Relaxed structures from a DFT study of CH3CH(CH3)NCH2 adsorbed on Al/Ni-terminated NiAl(110)

They can include metastable forms and reference structures, such as a clean host or a free molecule. Learned potentials proposed many of the starting structures, and made any amorphous part.

A slab (Al32C4H9NNi32), relaxed in rev-vdW-DF2 with the first 32 atoms held:
78
Lattice="9.9787 0 0 -3.3262 9.408 0 0 0 25" pbc="T T F"
Ni 0 0 6
Al 2.495 0 6
Ni 4.989 0 6
Al 7.484 0 6
Al -0.832 2.352 6
Ni 1.663 2.352 6
Al 4.158 2.352 6
Ni 6.652 2.352 6
Ni -1.663 4.704 6
Al 0.832 4.704 6
Ni 3.326 4.704 6
Al 5.821 4.704 6
Al -2.495 7.056 6
Ni 0 7.056 6
Al 2.495 7.056 6
Ni 4.989 7.056 6
Al 0.832 1.176 8.037
Ni 3.326 1.176 8.037
Al 5.821 1.176 8.037
Ni 8.316 1.176 8.037
Ni 0 3.528 8.037
Al 2.495 3.528 8.037
Ni 4.989 3.528 8.037
Al 7.484 3.528 8.037
Al -0.832 5.88 8.037
Ni 1.663 5.88 8.037
Al 4.158 5.88 8.037
Ni 6.653 5.88 8.037
Ni -1.663 8.232 8.037
Al 0.832 8.232 8.037
Ni 3.326 8.232 8.037
Al 5.821 8.232 8.037
Al 7.475 0.025 10.04
Ni 9.956 0.003 10.016
Ni -1.639 4.702 10.018
Al 0.839 4.678 10.044
Al 5.839 4.738 10.035
Ni 0.007 7.019 10.018
Al -2.489 7.058 10.031
Al 2.502 7.052 10.042
Ni 4.996 7.097 10.01
Al -0.847 9.375 10.031
Ni 1.658 9.398 10.031
Al -0.83 2.348 10.06
Ni 1.709 2.336 10.111
Al 4.161 2.352 10.137
Ni 6.617 2.372 10.097
Ni 3.326 4.681 10.081
Ni 3.292 0.937 12.028
Ni 8.268 1.181 11.995
Ni 0.021 3.508 11.989
Ni 5.126 3.74 12.044
Ni 1.684 5.834 11.951
Ni 6.697 5.952 11.972
Ni -1.682 8.171 11.972
Ni 3.327 8.283 11.958
Al 0.802 1.135 12.145
Al 4.176 5.987 12.087
Al 0.846 8.122 12.13
Al 5.741 1.17 12.163
Al 2.504 3.513 12.234
Al 7.525 3.557 12.16
Al -0.81 5.851 12.18
Al 5.819 8.258 12.181
N 3.872 3.206 13.566
C 4.139 1.766 13.711
H 5.12 1.606 14.231
H 3.422 1.232 14.366
H 3.66 5.04 14.516
C 3.869 3.997 14.834
H 6.017 4.328 14.874
H 1.761 3.605 15.231
C 5.217 3.986 15.548
C 2.728 3.565 15.757
H 5.474 2.982 15.92
H 2.879 2.542 16.134
H 5.186 4.66 16.417
H 2.672 4.236 16.627

A slab (Al32C4H9NNi32), relaxed in rev-vdW-DF2 with the first 32 atoms held:
78
Lattice="9.9787 0 0 -3.3262 9.408 0 0 0 25" pbc="T T F"
Ni 0 0 6
Al 2.495 0 6
Ni 4.989 0 6
Al 7.484 0 6
Al -0.832 2.352 6
Ni 1.663 2.352 6
Al 4.158 2.352 6
Ni 6.652 2.352 6
Ni -1.663 4.704 6
Al 0.832 4.704 6
Ni 3.326 4.704 6
Al 5.821 4.704 6
Al -2.495 7.056 6
Ni 0 7.056 6
Al 2.495 7.056 6
Ni 4.989 7.056 6
Al 0.832 1.176 8.037
Ni 3.326 1.176 8.037
Al 5.821 1.176 8.037
Ni 8.316 1.176 8.037
Ni 0 3.528 8.037
Al 2.495 3.528 8.037
Ni 4.989 3.528 8.037
Al 7.484 3.528 8.037
Al -0.832 5.88 8.037
Ni 1.663 5.88 8.037
Al 4.158 5.88 8.037
Ni 6.653 5.88 8.037
Ni -1.663 8.232 8.037
Al 0.832 8.232 8.037
Ni 3.326 8.232 8.037
Al 5.821 8.232 8.037
Al 7.485 0.002 10.044
Ni 9.96 0.013 10.01
Ni 1.664 2.344 10.015
Al 4.175 2.327 10.05
Ni 6.659 2.347 10.044
Al 9.146 2.35 10.044
Ni 3.352 4.685 10.034
Al 5.85 4.696 10.049
Al -2.489 7.054 10.033
Ni 4.997 7.058 10.015
Al -0.828 9.403 10.032
Ni -1.625 4.713 10.056
Al 0.858 4.711 10.08
Ni 0.011 7.048 10.108
Al 2.496 7.029 10.081
Ni 1.667 9.369 10.056
Ni -1.742 8.289 11.896
Ni 3.346 1.12 11.97
Ni 8.321 1.172 11.979
Ni 0.003 3.489 11.957
Ni 5.043 3.49 11.968
Ni 6.71 5.879 11.97
Ni 3.365 8.242 11.957
Al 2.56 3.425 12.136
Ni 1.903 5.708 12.051
Al 4.275 5.853 12.136
Al 5.834 1.145 12.18
Al 0.835 1.179 12.16
Al 7.518 3.526 12.18
Al -0.796 5.913 12.246
Al 0.814 8.186 12.248
Al 5.819 8.227 12.16
N 0.186 6.923 13.674
C 1.372 6.079 13.925
H -1.386 8.046 14.421
H 1.121 5.154 14.466
H 2.164 6.618 14.468
C -0.56 7.452 14.865
H -1.825 5.692 15.071
H 0.704 9.211 15.086
C -1.171 6.326 15.692
C 0.306 8.388 15.702
H -0.396 5.689 16.145
H 1.153 7.855 16.16
H -1.782 6.744 16.506
H -0.291 8.831 16.513

A slab (Al32C4H9NNi32), relaxed in rev-vdW-DF2 with the first 32 atoms held:
78
Lattice="9.9787 0 0 -3.3262 9.408 0 0 0 25" pbc="T T F"
Ni 0 0 6
Al 2.495 0 6
Ni 4.989 0 6
Al 7.484 0 6
Al -0.832 2.352 6
Ni 1.663 2.352 6
Al 4.158 2.352 6
Ni 6.652 2.352 6
Ni -1.663 4.704 6
Al 0.832 4.704 6
Ni 3.326 4.704 6
Al 5.821 4.704 6
Al -2.495 7.056 6
Ni 0 7.056 6
Al 2.495 7.056 6
Ni 4.989 7.056 6
Al 0.832 1.176 8.037
Ni 3.326 1.176 8.037
Al 5.821 1.176 8.037
Ni 8.316 1.176 8.037
Ni 0 3.528 8.037
Al 2.495 3.528 8.037
Ni 4.989 3.528 8.037
Al 7.484 3.528 8.037
Al -0.832 5.88 8.037
Ni 1.663 5.88 8.037
Al 4.158 5.88 8.037
Ni 6.653 5.88 8.037
Ni -1.663 8.232 8.037
Al 0.832 8.232 8.037
Ni 3.326 8.232 8.037
Al 5.821 8.232 8.037
Ni 6.646 2.344 10.031
Al 4.152 2.358 10.042
Al 0.858 4.732 10.035
Ni 3.364 4.723 10.01
Al 5.848 4.704 10.04
Ni 5 7.036 10.016
Ni -0.01 7.078 10.018
Al 2.495 7.062 10.031
Al -0.858 9.406 10.044
Ni 1.627 9.402 10.019
Al 4.132 9.382 10.031
Ni 9.949 0.037 10.111
Ni 1.642 2.344 10.08
Al -0.832 2.354 10.137
Ni -1.632 4.677 10.097
Al 7.48 7.055 10.06
Ni 8.102 1.064 12.028
Ni 3.277 1.18 11.95
Ni 5.038 3.545 11.958
Ni 0.155 3.727 12.044
Ni 6.674 5.837 11.996
Ni 1.716 5.946 11.972
Ni -1.688 8.244 11.989
Ni 3.276 8.194 11.972
Al 5.714 1.153 12.13
Al 2.591 3.581 12.087
Al 5.792 8.19 12.145
Al 0.815 1.179 12.233
Al 7.506 3.45 12.164
Al -0.817 5.928 12.16
Al 4.183 5.887 12.181
Al 0.798 8.242 12.18
N 0.072 2.367 13.565
C 8.604 2.139 13.712
H 8.126 3.01 14.232
H 8.34 1.284 14.365
H 1.873 2.78 14.512
C 0.821 2.627 14.833
H 0.414 4.762 14.876
H 1.161 0.509 15.226
C 0.36 3.893 15.549
C 0.799 1.406 15.754
H -0.671 3.798 15.923
H -0.215 1.203 16.131
H 1.008 4.087 16.417
H 1.45 1.577 16.624

A slab (Al32C4H9NNi32), relaxed in rev-vdW-DF2 with the first 32 atoms held:
78
Lattice="9.9787 0 0 -3.3262 9.408 0 0 0 25" pbc="T T F"
Ni 0 0 6
Al 2.495 0 6
Ni 4.989 0 6
Al 7.484 0 6
Al -0.832 2.352 6
Ni 1.663 2.352 6
Al 4.158 2.352 6
Ni 6.652 2.352 6
Ni -1.663 4.704 6
Al 0.832 4.704 6
Ni 3.326 4.704 6
Al 5.821 4.704 6
Al -2.495 7.056 6
Ni 0 7.056 6
Al 2.495 7.056 6
Ni 4.989 7.056 6
Al 0.832 1.176 8.037
Ni 3.326 1.176 8.037
Al 5.821 1.176 8.037
Ni 8.316 1.176 8.037
Ni 0 3.528 8.037
Al 2.495 3.528 8.037
Ni 4.989 3.528 8.037
Al 7.484 3.528 8.037
Al -0.832 5.88 8.037
Ni 1.663 5.88 8.037
Al 4.158 5.88 8.037
Ni 6.653 5.88 8.037
Ni -1.663 8.232 8.037
Al 0.832 8.232 8.037
Ni 3.326 8.232 8.037
Al 5.821 8.232 8.037
Ni 6.652 2.341 10.022
Al 9.133 2.338 10.029
Ni 1.665 2.358 10.009
Al 4.167 2.374 10.018
Ni 3.334 4.705 10.014
Al 5.813 4.693 10.03
Al 2.501 7.067 10.035
Ni 4.986 7.05 10.016
Al 4.158 9.403 10.044
Ni 4.969 0.008 10.063
Al 0.825 4.706 10.051
Ni 8.307 4.714 10.065
Al -2.475 7.063 10.124
Ni 0.005 7.054 10.126
Ni -3.307 9.388 10.057
Al -0.827 9.405 10.069
Ni 3.353 1.31 11.922
Ni -0.033 3.481 11.935
Ni 1.708 5.895 11.916
Ni 8.292 1.163 11.97
Ni 4.972 3.534 11.972
Ni 6.566 5.801 11.95
Ni 3.33 8.245 11.976
Al 0.798 1.238 12.113
Al 2.465 3.568 12.15
Al 5.803 8.213 12.143
Ni -1.715 8.403 12.077
Al 5.816 1.188 12.165
Al 7.457 3.494 12.162
Al -0.851 5.777 12.24
Al 4.139 5.886 12.174
Al 0.866 8.236 12.224
N -0.466 8.104 13.627
C -0.69 6.699 14.04
H 3.075 0.673 14.231
H 0.145 6.299 14.642
H -1.626 6.593 14.614
C -0.427 9.107 14.739
H -2.586 9.394 14.832
H 1.7 8.781 15.11
C -1.738 9.206 15.51
C 0.755 8.846 15.674
H -1.948 8.283 16.072
H 1.641 0.625 16.233
H 0.624 7.91 16.237
H 4.171 0.26 16.4

A slab (Al32C4H9NNi32), relaxed in rev-vdW-DF2 with the first 32 atoms held:
78
Lattice="9.9787 0 0 -3.3262 9.408 0 0 0 25" pbc="T T F"
Ni 0 0 6
Al 2.495 0 6
Ni 4.989 0 6
Al 7.484 0 6
Al -0.832 2.352 6
Ni 1.663 2.352 6
Al 4.158 2.352 6
Ni 6.652 2.352 6
Ni -1.663 4.704 6
Al 0.832 4.704 6
Ni 3.326 4.704 6
Al 5.821 4.704 6
Al -2.495 7.056 6
Ni 0 7.056 6
Al 2.495 7.056 6
Ni 4.989 7.056 6
Al 0.832 1.176 8.037
Ni 3.326 1.176 8.037
Al 5.821 1.176 8.037
Ni 8.316 1.176 8.037
Ni 0 3.528 8.037
Al 2.495 3.528 8.037
Ni 4.989 3.528 8.037
Al 7.484 3.528 8.037
Al -0.832 5.88 8.037
Ni 1.663 5.88 8.037
Al 4.158 5.88 8.037
Ni 6.653 5.88 8.037
Ni -1.663 8.232 8.037
Al 0.832 8.232 8.037
Ni 3.326 8.232 8.037
Al 5.821 8.232 8.037
Ni 4.995 0.041 10.01
Al 7.489 0.002 10.031
Ni 1.658 2.342 10.031
Al 9.132 2.319 10.031
Al 4.149 2.377 10.04
Ni 6.63 2.355 10.016
Al 7.491 7.03 10.044
Al 2.513 7.09 10.035
Ni 5.014 7.054 10.018
Al -0.824 9.404 10.042
Ni 6.659 9.371 10.018
Ni -1.618 4.688 10.111
Al 0.835 4.704 10.137
Ni 3.291 4.724 10.096
Al 5.822 4.7 10.06
Ni 0 7.033 10.081
Ni 8.297 1.115 11.972
Ni 3.326 1.227 11.958
Ni -0.034 3.288 12.028
Ni 4.942 3.533 11.995
Ni 6.673 5.86 11.989
Ni 1.8 6.092 12.045
Ni -1.643 8.186 11.951
Ni 3.371 8.303 11.972
Al 0.846 1.066 12.13
Al 7.455 3.487 12.145
Al 0.849 8.339 12.088
Al 5.819 1.202 12.181
Al 2.414 3.522 12.163
Al -0.822 5.865 12.234
Al 4.198 5.909 12.161
Al 5.842 8.203 12.18
N 0.546 5.557 13.566
C 0.812 4.118 13.711
H 1.794 3.958 14.231
H 0.096 3.583 14.365
H 0.337 7.392 14.516
C 0.541 6.348 14.835
H 2.691 6.669 14.88
H -1.57 5.963 15.225
C 1.887 6.332 15.553
C -0.604 5.919 15.754
H 2.138 5.327 15.926
H -0.458 4.895 16.129
H 1.856 7.007 16.42
H -0.66 6.588 16.625
